Relaxed structures: In0.125Al0.3125Ga0.5625As/ZnSe0.875Te0.125 on Ge(110)

Each layer is strained to the substrate's lattice, and an alloy is one quasirandom cell.

A superlattice of the two layers (Al10As32Ga18In4Se28Te4Zn32), relaxed in r2SCAN:
128
Lattice="7.9903 0 0 0 11.3 0 0 0 32.5012" pbc="T T T"
As 6.015 9.978 0.931
As 2.062 4.149 1.038
As 5.911 4.194 1.036
As 1.977 9.896 1.044
Al 0.016 0.055 1.054
Ga 3.96 5.607 1.105
In 0.014 5.668 1.107
Ga 3.98 11.261 1.169
As 3.996 1.452 3.116
As 7.982 1.466 3.068
Al 2.002 2.86 3.101
Al 5.98 2.879 3.09
As 3.905 7.049 3.077
Ga 2.011 8.575 3.106
In 5.973 8.594 3.101
As 0.088 7.137 3.207
Ga 0.014 0.092 5.126
As 1.991 4.263 5.128
As 5.989 4.287 5.114
Al 0.009 5.691 5.143
Ga 3.975 5.692 5.119
As 2.012 9.971 5.124
Ga 3.975 0.102 5.152
As 5.975 10.05 5.222
As 0.007 1.493 7.14
Ga 2.008 2.872 7.134
Al 5.977 2.881 7.131
As 3.988 7.116 7.132
As 7.983 7.198 7.058
Ga 2.009 8.565 7.134
Ga 5.968 8.566 7.139
As 3.983 1.477 7.151
Ga 3.973 5.687 9.141
As 5.994 10.022 9.089
Al 0.016 0.09 9.152
Ga 3.977 0.08 9.164
As 2.079 4.184 9.174
As 5.897 4.205 9.18
In 0.006 5.709 9.175
As 1.994 9.942 9.176
As 3.997 1.433 11.22
As 7.988 1.465 11.192
Al 2.014 2.852 11.223
Al 5.975 2.863 11.223
As 3.905 7.033 11.182
Ga 2.022 8.568 11.221
In 5.97 8.576 11.234
As 0.095 7.123 11.328
Ga 0.02 0.11 13.25
As 1.995 4.265 13.241
As 5.997 4.295 13.226
Ga 3.98 5.693 13.226
As 2.008 9.974 13.239
Ga 3.982 0.109 13.276
Al 0.016 5.699 13.279
As 5.991 10.053 13.354
Ga 2 2.81 15.196
Al 5.996 2.861 15.215
As 4 7.089 15.236
Ga 1.998 8.471 15.168
Ga 5.997 8.483 15.196
As 4.006 1.47 15.281
As 7.986 1.459 15.28
As 7.989 7.093 15.272
Zn 0.015 0.002 17.208
Zn 3.997 0.004 17.187
Se 2.002 4.2 17.247
Zn 0.018 5.644 17.19
Zn 3.983 5.656 17.178
Se 5.995 4.195 17.263
Se 2.008 9.838 17.258
Se 5.997 9.842 17.261
Se 3.982 1.38 19.229
Se 0.03 6.953 19.248
Zn 6.008 8.301 19.159
Se 0.027 1.369 19.275
Zn 1.998 2.803 19.265
Zn 6.007 2.758 19.291
Se 3.982 6.95 19.264
Zn 2 8.394 19.252
Zn 3.906 11.242 21.179
Zn 0.09 0.03 21.315
Se 1.986 4.206 21.282
Se 6.016 4.201 21.283
Zn 0.005 5.63 21.293
Zn 4.002 5.595 21.312
Se 1.978 9.78 21.278
Te 6.015 9.784 21.266
Te 3.985 1.361 23.33
Zn 1.915 2.875 23.333
Zn 6.079 2.858 23.331
Se 0.02 6.976 23.343
Zn 2.007 8.417 23.333
Se 0.015 1.368 23.366
Se 3.981 6.961 23.358
Zn 5.988 8.344 23.409
Se 1.986 4.189 25.376
Se 6.008 4.193 25.382
Zn 0.016 5.591 25.355
Zn 3.983 5.574 25.377
Se 1.985 9.788 25.377
Se 6.012 9.799 25.366
Zn 0.013 11.245 25.382
Zn 3.992 11.174 25.446
Zn 6.006 8.303 27.28
Se 0.017 1.367 27.397
Se 3.98 1.392 27.367
Zn 1.986 2.806 27.387
Zn 6.007 2.781 27.4
Se 0.022 6.956 27.359
Se 3.977 6.954 27.4
Zn 1.987 8.39 27.387
Zn 3.901 11.228 29.298
Se 1.977 4.206 29.409
Se 6.007 4.191 29.42
Zn 7.981 5.621 29.398
Se 1.981 9.775 29.407
Te 5.999 9.774 29.383
Zn 0.083 11.299 29.431
Zn 3.996 5.592 29.456
Te 3.973 1.369 31.437
Se 0.017 7.077 31.382
Se 0.019 1.39 31.482
Zn 1.927 2.927 31.497
Zn 6.057 2.903 31.514
Se 3.971 6.976 31.52
Zn 2.022 8.521 31.547
Zn 5.961 8.426 31.599
